Relaxed surfaces of K2HfSi3O9 (P63/m)

Miller indices refer to the conventional cell with roughly a = 6.9 Å, c = 10.2 Å. A slab's termination, or an adsorbate's site, needn't be the most stable one. Unless it was free, the lattice is the bulk crystal's, which may come from another functional.

A (10-12) slab (6 Hf, 12 K, 54 O and 18 Si atoms), relaxed in PBEsol with the first 40 atoms held:
90
Lattice="6.9079 0 0 0 15.7342 0 0 0 29.1893" pbc="T T F"
Si 4.681 8.857 12.172
O 3.036 8.688 12.316
K 3.454 5.482 12.429
O 2.529 14.186 12.534
O 0.772 6.251 12.591
O 2.682 2.471 12.713
O 0.925 10.271 12.771
K 0 3.24 12.875
O 0.418 0.034 12.988
Si 5.68 15.599 13.132
O 5.211 9.254 13.639
K 3.454 11.833 13.724
Si 1.7 14.977 13.664
O 5.151 1.252 13.754
Si 0.473 6.547 14.145
O 5.42 14.359 14.192
O 5.838 6.098 14.528
O 6.136 11.872 14.51
O 2.529 0.235 14.622
Hf 3.454 2.087 14.595
O 4.379 3.938 14.567
Hf 0 9.954 14.595
O 0.772 8.035 14.68
O 1.07 13.809 14.661
O 1.487 5.548 14.998
Si 6.435 13.36 15.045
O 1.757 2.921 15.435
Si 5.208 4.93 15.525
K 3.454 8.075 15.465
O 1.697 10.653 15.55
Si 1.227 4.308 16.057
O 6.49 4.139 16.201
K 0 0.933 16.314
O 5.983 9.636 16.419
O 4.226 1.702 16.476
O 6.136 13.656 16.598
O 4.379 5.721 16.656
K 3.454 14.425 16.76
O 3.872 11.219 16.873
Si 2.227 11.05 17.018
K 0.102 3.197 6.607
O 2.098 3.984 7.655
O 5.796 3.617 8.562
O 4.06 10.364 8.715
K 3.165 7.818 8.853
Si 2.17 4.432 9.147
O 3.677 4.986 9.649
O 1.283 5.783 9.56
Si 5.023 4.01 9.851
Si 3.797 11.015 10.105
O 1.874 3.229 10.322
O 3.918 12.711 10.3
O 2.793 0.651 10.632
O 0.955 8.418 10.711
O 2.266 10.747 10.714
O 4.465 2.706 10.76
Hf 0.016 6.571 10.829
Hf 3.52 14.585 10.917
O 5.846 4.894 10.991
Si 2.937 2.255 11.101
K 6.754 12.077 11.22
O 4.782 10.338 11.328
O 5.209 7.591 11.357
Si 1.748 9.473 11.628
O 5.2 15.069 11.674
O 1.708 4.838 17.515
Si 5.16 10.434 17.561
O 1.699 12.316 17.833
O 2.126 9.569 17.861
K 0.154 7.83 17.969
Si 3.971 1.918 18.088
O 1.062 15.014 18.198
Hf 3.388 5.322 18.273
O 2.443 1.467 18.429
Hf 6.892 13.336 18.36
O 4.642 9.16 18.476
O 5.953 11.489 18.479
O 4.115 3.522 18.557
O 5.034 0.944 18.867
O 2.99 7.196 18.889
Si 3.11 8.893 19.084
Si 1.885 0.163 19.338
O 3.231 14.921 19.54
O 5.625 14.124 19.63
Si 4.738 15.475 20.042
K 3.743 12.09 20.336
O 2.848 9.543 20.474
O 1.112 0.556 20.627
O 4.809 0.189 21.535
K 6.806 0.976 22.582

A (10-12) slab (10 Hf, 20 K, 90 O and 30 Si atoms), relaxed in PBEsol with the first 40 atoms held:
150
Lattice="6.9079 0 0 0 15.7342 0 0 0 36.9594" pbc="T T F"
Si 1.227 4.308 16.057
O 6.49 4.139 16.201
K 0 0.933 16.314
O 5.983 9.636 16.419
O 4.226 1.702 16.476
O 6.136 13.656 16.598
O 4.379 5.721 16.656
K 3.454 14.425 16.76
O 3.872 11.219 16.873
Si 2.227 11.05 17.018
O 1.757 4.705 17.524
Si 5.154 10.427 17.549
K 0 7.283 17.609
O 1.697 12.437 17.639
Si 3.927 1.998 18.03
O 1.966 9.81 18.077
O 2.384 1.549 18.413
O 2.682 7.323 18.395
Hf 3.454 5.404 18.48
O 4.524 9.26 18.547
O 5.983 11.42 18.507
Hf 0 13.271 18.48
O 0.925 15.123 18.452
O 4.226 3.486 18.565
O 4.941 0.999 18.883
Si 2.981 8.811 18.93
O 5.211 14.106 19.32
Si 1.754 0.381 19.41
K 0 3.525 19.35
O 5.151 6.104 19.435
Si 4.681 15.493 19.942
O 3.036 15.324 20.086
K 3.454 12.118 20.199
O 2.529 5.087 20.304
O 0.772 12.887 20.361
O 0.925 1.172 20.541
O 2.682 9.107 20.483
K 0 9.876 20.645
O 0.418 6.67 20.758
Si 5.68 6.501 20.903
K 0.075 3.323 6.617
O 2.053 4.145 7.666
O 5.861 3.779 8.626
K 3.222 7.923 8.843
O 3.891 10.445 8.807
Si 2.149 4.567 9.163
O 3.666 5.14 9.61
O 1.271 5.885 9.662
Si 5.036 4.236 9.858
Si 3.704 11.277 10.105
O 3.849 12.954 10.121
O 1.93 3.318 10.32
O 2.955 0.767 10.468
O 1.098 8.581 10.534
O 4.517 2.937 10.822
Hf 0.075 6.812 10.909
O 2.212 11.061 10.855
Si 3.019 2.327 11.05
O 5.806 5.183 10.988
Hf 3.588 14.716 10.968
O 5.333 8.021 11.189
O 4.763 10.757 11.364
K 6.825 12.377 11.543
Si 1.751 9.629 11.554
O 5.319 15.071 11.727
Si 4.704 9.232 12.049
O 3.088 8.913 12.206
K 6.873 3.056 12.335
K 3.544 5.644 12.354
O 2.548 14.256 12.542
O 2.685 2.322 12.652
O 0.873 6.479 12.672
O 0.824 10.155 12.768
O 0.484 0.091 13.095
Si 5.769 15.62 13.204
O 5.206 9.319 13.593
O 5.144 1.259 13.704
K 3.445 11.68 13.793
Si 1.729 15 13.756
Si 0.491 6.588 14.241
O 5.462 14.388 14.236
O 5.852 6.095 14.515
O 6.134 11.879 14.5
Hf 3.441 2.124 14.557
O 4.358 3.951 14.565
Hf 6.895 9.944 14.599
O 2.603 0.196 14.705
O 1.104 13.77 14.656
O 0.758 8.042 14.86
O 1.507 5.547 15.006
Si 6.456 13.345 15.059
O 1.766 2.92 15.437
Si 5.209 4.926 15.521
K 3.498 8.071 15.45
O 1.691 10.679 15.545
O 5.217 0.13 21.414
Si 1.699 5.882 21.438
K 3.41 2.738 21.509
O 5.142 7.889 21.522
Si 0.452 13.198 21.901
O 5.4 5.262 21.953
O 6.15 2.767 22.1
O 4.305 10.612 22.254
O 5.804 12.773 22.304
Hf 0.013 0.865 22.36
O 1.056 4.714 22.444
O 2.55 6.858 22.394
Hf 3.466 8.685 22.402
O 0.774 14.664 22.459
Si 6.416 4.221 22.718
O 1.446 12.155 22.723
Si 5.179 11.543 23.203
K 3.463 14.863 23.166
O 1.764 9.55 23.255
O 1.702 1.49 23.366
Si 1.139 10.923 23.756
O 6.424 10.718 23.865
O 6.083 0.653 24.191
O 6.035 4.329 24.287
O 4.223 8.487 24.308
O 4.36 12.287 24.418
K 3.364 5.165 24.605
K 0.035 7.753 24.625
O 3.82 1.896 24.753
Si 2.204 1.577 24.911
O 1.589 11.472 25.232
Si 5.157 1.179 25.406
K 0.082 14.166 25.417
O 2.145 0.051 25.596
O 1.575 2.788 25.771
Si 3.889 8.481 25.91
O 1.102 5.626 25.972
Hf 3.32 11.827 25.991
Hf 6.833 3.997 26.05
O 2.391 7.871 26.137
O 4.696 15.482 26.104
O 5.81 2.228 26.426
O 3.953 10.042 26.491
O 4.978 7.491 26.639
O 3.059 13.589 26.839
Si 3.204 15.266 26.854
Si 1.872 6.572 27.101
O 5.637 4.923 27.298
O 3.242 5.669 27.349
Si 4.759 6.242 27.796
K 3.686 2.886 28.116
O 3.017 0.363 28.152
O 1.046 7.03 28.333
O 4.855 6.664 29.294
K 6.833 7.485 30.343

A (10-11) slab (8 Hf, 16 K, 72 O and 24 Si atoms), relaxed in PBEsol with the first 42 atoms held:
120
Lattice="12.3339 0 0 -3.8689 13.263 0 0 0 25.8853" pbc="T T F"
O 0.336 2.732 11.116
O 3.815 6.26 11.116
O -1.599 9.364 11.116
O 1.881 12.892 11.116
O 11.683 0.245 11.205
O 9.748 6.877 11.205
K 2.761 0.805 11.504
K 0.826 7.437 11.504
O 4.18 3.703 11.741
O 2.246 10.334 11.741
O 1.86 4.945 12.233
O -0.074 11.576 12.233
O 8.925 1.799 12.265
O -1.047 5.06 12.27
Si 3.462 5.1 12.25
O 6.991 8.431 12.265
O -2.982 11.692 12.27
Si 1.528 11.732 12.25
K 6.993 5.638 12.364
K 5.059 12.269 12.364
Hf 0.364 3.704 12.943
Hf -1.571 10.335 12.943
K 6.068 1.77 13.521
K 4.134 8.402 13.521
O 1.775 2.348 13.616
Si 9.599 2.308 13.635
O 4.136 5.609 13.621
Si 7.665 8.939 13.635
O -0.16 8.979 13.616
O 2.201 12.24 13.621
O 11.201 2.463 13.652
O 9.267 9.095 13.652
O 8.881 3.705 14.145
O 6.946 10.336 14.145
K 10.301 6.603 14.381
K 8.366 13.234 14.381
O 3.313 0.531 14.68
O 1.379 7.163 14.68
O 9.246 1.148 14.769
O 0.392 4.676 14.77
O 7.312 7.779 14.769
O -1.543 11.307 14.77
O 0.039 6.239 7.308
K 4.076 8.289 7.597
O -1.204 13.199 7.87
Hf 5.706 1.976 8.003
O 3.781 5.719 8.436
O 5.938 9.897 8.433
O 5.916 0.153 8.477
O 7.341 2.606 8.523
Si -0.864 6.521 8.51
K 5.947 12.276 8.568
Si -2.488 13.221 8.714
K 1.678 4.483 8.949
O 0.475 1.255 8.976
O -1.496 7.908 8.987
K 0.091 10.332 9.201
O 4.593 2.514 9.447
O 3.139 11.261 9.431
O -1.061 5.381 9.633
O 5.644 7.376 9.558
O 2.277 8.78 9.608
O -2.959 12.007 9.643
O 10.382 2.015 9.694
Si 4.678 6.112 9.686
O 8.44 8.75 9.727
Si 2.857 12.807 9.795
O 8.075 0.375 10.038
O 5.782 4.872 10.002
Hf 6.425 9.151 10.096
Si 11.802 1.637 10.322
Si 9.809 8.288 10.333
Hf 8.488 2.404 10.394
Si 3.13 9.862 10.397
Si 5.324 3.463 10.617
O 9.096 4.314 10.783
O 7.066 11.092 10.806
Si 10.308 5.34 11.023
O 4.591 9.638 11.024
Si 8.363 11.95 11.031
O 6.601 2.704 11.21
O 4.526 11.336 14.675
Si 2.764 2.089 14.854
O 6.536 4.401 14.861
Si 0.819 8.699 14.862
O 4.061 2.947 15.079
O 2.031 9.725 15.103
Si 5.803 10.576 15.268
Si 7.997 4.178 15.488
Hf 2.638 11.635 15.491
Si 1.318 5.752 15.552
Si -0.675 12.403 15.564
O 6.921 0.402 15.847
Hf 4.701 4.889 15.789
O 5.345 9.168 15.884
Si 8.27 1.232 16.09
O 1.752 2.032 16.242
O 2.686 5.29 16.159
Si 6.449 7.928 16.2
O 0.745 12.024 16.191
O 8.85 5.26 16.277
O 5.483 6.664 16.327
O -0.146 8.659 16.252
O 6.534 11.525 16.438
O 7.988 2.778 16.455
K 11.035 3.707 16.684
O 0.289 6.131 16.899
K 9.448 9.556 16.937
O -1.682 12.785 16.909
Si 1.281 0.819 17.171
K 5.18 1.763 17.317
O 9.08 0.624 17.408
Si -0.344 7.519 17.375
O 7.346 8.321 17.45
O 3.786 11.433 17.363
O 5.189 4.142 17.452
Hf 5.421 12.063 17.883
O -0.004 0.84 18.015
K 7.051 5.751 18.288
O -1.247 7.8 18.578

A (11-21) slab (8 Hf, 16 K, 72 O and 24 Si atoms), relaxed in PBEsol with the first 49 atoms held:
120
Lattice="11.9648 0 0 5.9824 10.786 0 0 0 28.4694" pbc="T T F"
O 9.594 6.63 12.097
O 4.557 5.149 12.19
O 10.451 10.552 12.162
Si 3.684 1.163 12.318
O 7.496 5.1 12.335
Si 11.225 6.547 12.343
O 11.876 8.018 12.282
O 13.39 10.503 12.307
K 9.971 3.205 12.509
Hf 5.982 3.734 12.688
K 13.959 4.263 12.867
Si 0.74 0.921 13.033
O 4.468 2.368 13.041
Si 8.28 6.305 13.058
O 4.557 7.751 13.07
O 6.071 10.236 13.095
O 7.408 2.319 13.186
O 7.496 7.702 13.214
O 2.371 0.838 13.279
Si 7.541 0.752 13.532
O 11.447 6.02 13.902
O 12.053 2.053 13.974
O 9.076 0.55 14.129
K 13.959 8.045 14.145
Hf 5.982 8.574 14.324
O 8.871 5.811 14.52
K 9.971 9.103 14.503
O 6.5 0.342 14.746
O 5.894 4.309 14.674
Si 10.406 5.61 15.117
O 3.612 5.524 15.369
O 16.433 9.446 15.434
O 10.539 4.043 15.462
Si 9.667 0.057 15.59
O 13.479 3.994 15.607
Si 5.243 5.441 15.615
O 5.894 6.912 15.554
O 7.408 9.397 15.579
K 3.988 2.099 15.781
Hf 11.965 2.628 15.96
K 7.977 3.157 16.139
O 10.451 1.262 16.313
Si 14.263 5.199 16.33
O 10.539 6.645 16.342
Si 12.704 10.601 16.305
O 12.053 9.13 16.367
O 1.426 1.213 16.458
O 13.479 6.596 16.487
O 14.335 10.518 16.551
K 5.317 0.205 7.126
O 11.655 8.566 7.243
O 5.767 2.466 8.144
O 5.674 6.294 8.195
Hf 11.556 0.117 8.469
K 4.06 4.225 8.681
Si 11.456 8.04 8.695
O 5.794 9.012 8.653
Si 9.737 2.153 8.806
O 11.043 6.457 8.883
O 15.475 7.892 8.87
O 1.292 0.809 9.015
O 13.754 5.834 9.05
Si 5.125 7.513 8.998
O 8.201 2.356 9.24
O 10.543 3.52 9.199
K 7.636 5.119 9.409
Si 6.523 2.094 9.485
Hf 12.025 4.882 9.537
O 10.347 0.824 9.748
Si 14.239 7.224 9.694
O 12.958 8.266 9.687
O 10.553 8.948 9.734
O 13.396 3.351 9.761
O 6.353 0.509 9.874
Si 1.601 1.851 10.265
O 5.397 7.31 10.637
O 6.174 3.107 10.724
O 3.107 1.584 10.824
K 8.196 8.937 10.902
Hf 11.914 9.757 11.055
O 14.806 6.993 11.24
O 11.853 5.336 11.439
O 12.524 1.498 11.479
K 15.855 9.941 11.695
Si 4.405 6.723 11.833
Si 7.556 10.424 16.819
O 6.115 1.018 17.243
O 5.464 4.905 17.153
O 9.12 10.142 17.398
K 7.782 7.078 17.477
Hf 11.997 7.385 17.575
O 2.926 4.556 17.718
O 11.857 3.319 17.904
O 6.544 9.923 18.005
O 8.264 4.722 18.132
K 15.997 8.283 18.221
Si 4.441 4.713 18.445
O 11.524 5.853 18.757
O 13.324 8.223 18.91
O 4.856 3.226 19.023
O 10.898 8.88 19.042
Si 9.622 9.946 18.972
Hf 5.931 1.521 19.146
Si 8.663 3.722 19.232
Si 11.619 4.281 19.197
K 2.182 2.372 19.418
O 4.351 5.933 19.448
O 4.176 0.591 19.501
O 7.738 2.501 19.667
Si 6.752 9.919 19.674
O 8.338 9.356 19.786
O 10.127 3.713 19.871
O 12.774 10.671 19.918
Si 12.402 9.082 19.97
O 0.598 0.593 20.303
O 5.576 9.016 20.274
O 12.69 4.155 20.369
K 10.086 0.863 20.748
K 14.008 6.304 20.925
O 12.402 8.408 21.397
